Relaxed structures: Fm-3m Ag(110) on C2/m TaAs2(20-1)

6 cells of Ag(110) on 3 of TaAs2(20-1), with [1-10] along [132]; the film is strained by +2.2% and −3.8% in the plane and +1.0% along its normal. The learned potential PET-MAD placed the film on the substrate, for up to three pairs of terminations. DFT then relaxed up to 6 Å on each side of the interface, with the rest of the substrate held and the rest of the film rigid, and the same atoms of each slab alone.

The interface (Ag48As36Ta18), relaxed in r2SCAN+rVV10:
102
Lattice="-5.1092 -6.8015 0 5.1092 -6.8015 0 0 0 38.4" pbc="T T F"
As -3.405 -7.466 7.138
As 0.001 -7.466 7.138
As 3.407 -7.466 7.138
As 0.001 -11.226 7.343
As -1.702 -4.424 7.343
As 1.704 -4.424 7.343
Ta -1.706 -9.343 8.024
Ta 1.7 -9.343 8.024
Ta -0.003 -2.541 8.024
Ta 0 -13.333 9.057
Ta -1.704 -6.531 9.057
Ta 1.703 -6.531 9.057
As -3.408 -4.592 9.66
As -0.002 -4.592 9.66
As 3.404 -4.592 9.66
As -3.405 -8.493 9.921
As 0.001 -8.493 9.921
As 3.407 -8.493 9.921
As 0 -13.6 11.783
As -1.703 -6.798 11.783
As 1.703 -6.798 11.783
As -1.703 -10.709 12.003
As 1.703 -10.709 12.003
As 0 -3.907 12.003
Ta -3.406 -8.758 12.603
Ta 0 -8.758 12.603
Ta 3.406 -8.758 12.603
Ta -3.406 -5.959 13.706
Ta 0 -5.959 13.706
Ta 3.406 -5.959 13.706
As 0 -10.809 14.306
As -1.703 -4.008 14.306
As 1.703 -4.008 14.306
As -1.701 -7.909 14.526
As 1.703 -7.908 14.537
As 0 -1.111 14.528
As -3.409 -6.228 16.405
As 0.004 -6.218 16.421
As 3.409 -6.239 16.407
As 1.704 -3.323 16.647
As 0.017 -10.128 16.656
As -1.709 -3.341 16.672
Ta -1.689 -8.179 17.238
Ta -0.012 -1.407 17.244
Ta 1.707 -8.191 17.267
Ta 0.003 -12.19 18.293
Ta -1.733 -5.372 18.327
Ta 1.729 -5.384 18.311
As -1.698 -10.286 18.961
As 1.647 -10.302 19.13
As -3.409 -7.332 19.091
As 0.026 -3.518 19.089
As 3.414 -7.268 19.207
As 0 -7.243 19.174
Ag -1.674 -4.094 21.128
Ag 0.065 -1.799 21.146
Ag 0.108 -8.796 21.231
Ag 1.783 -6.428 21.226
Ag -1.627 -11.008 21.354
Ag -3.336 -6.32 21.36
Ag -2.485 -8.672 22.638
Ag -0.768 -6.413 22.558
Ag 0.885 -4.12 22.553
Ag 0.936 -10.927 22.724
Ag 2.654 -8.675 22.659
Ag 4.347 -6.427 22.698
Ag -1.636 -10.937 24.129
Ag 0.068 -8.651 24.093
Ag -3.313 -6.407 24.149
Ag 1.759 -6.379 24.076
Ag -1.603 -4.163 24.061
Ag 0.094 -1.886 24.083
Ag 2.64 -8.672 25.531
Ag -0.76 -6.399 25.541
Ag 0.919 -4.135 25.536
Ag 0.935 -10.928 25.578
Ag -2.477 -8.674 25.555
Ag 4.332 -6.41 25.566
Ag -1.622 -10.936 27.009
Ag 0.081 -8.669 27.009
Ag -3.325 -6.402 27.009
Ag 1.784 -6.402 27.009
Ag -1.622 -4.135 27.009
Ag 0.081 -1.868 27.009
Ag 0.94 -10.929 28.45
Ag -2.466 -8.662 28.45
Ag 2.643 -8.662 28.45
Ag -0.763 -6.395 28.45
Ag 4.347 -6.395 28.45
Ag 0.94 -4.128 28.45
Ag -1.619 -10.931 29.952
Ag 0.084 -8.664 29.952
Ag -3.322 -6.397 29.952
Ag 1.788 -6.397 29.952
Ag -1.619 -4.13 29.952
Ag 0.084 -1.863 29.952
Ag 0.935 -10.931 31.299
Ag -2.471 -8.664 31.299
Ag 2.638 -8.664 31.299
Ag -0.768 -6.397 31.299
Ag 4.341 -6.397 31.299
Ag 0.935 -4.13 31.299

The strained slab of Fm-3m Ag(110) alone (Ag48), relaxed in r2SCAN+rVV10:
48
Lattice="-5.1092 -6.8015 0 5.1092 -6.8015 0 0 0 24" pbc="T T F"
Ag -1.622 -10.931 6.95
Ag 0.081 -8.664 6.95
Ag -3.325 -6.396 6.95
Ag 1.784 -6.396 6.95
Ag -1.622 -4.129 6.95
Ag 0.081 -1.862 6.95
Ag 0.932 -10.931 8.299
Ag -2.474 -8.664 8.299
Ag 2.635 -8.664 8.299
Ag -0.771 -6.397 8.299
Ag 4.338 -6.397 8.299
Ag 0.932 -4.13 8.299
Ag -1.623 -10.932 9.802
Ag 0.08 -8.665 9.802
Ag -3.326 -6.398 9.802
Ag 1.783 -6.398 9.802
Ag -1.623 -4.13 9.802
Ag 0.08 -1.863 9.802
Ag 0.931 -10.933 11.241
Ag -2.476 -8.666 11.241
Ag 2.634 -8.666 11.241
Ag -0.772 -6.399 11.241
Ag 4.337 -6.399 11.241
Ag 0.931 -4.132 11.241
Ag -1.625 -10.934 12.732
Ag 0.078 -8.667 12.732
Ag -3.328 -6.4 12.732
Ag 1.782 -6.4 12.732
Ag -1.625 -4.133 12.732
Ag 0.078 -1.866 12.732
Ag 0.938 -10.927 14.174
Ag -2.468 -8.66 14.174
Ag 2.641 -8.66 14.174
Ag -0.765 -6.393 14.174
Ag 4.344 -6.393 14.174
Ag 0.938 -4.126 14.174
Ag -1.621 -10.929 15.675
Ag 0.082 -8.662 15.675
Ag -3.324 -6.395 15.675
Ag 1.785 -6.395 15.675
Ag -1.621 -4.128 15.675
Ag 0.082 -1.861 15.675
Ag 0.933 -10.929 17.023
Ag -2.473 -8.662 17.023
Ag 2.636 -8.662 17.023
Ag -0.77 -6.395 17.023
Ag 4.339 -6.395 17.023
Ag 0.933 -4.128 17.023
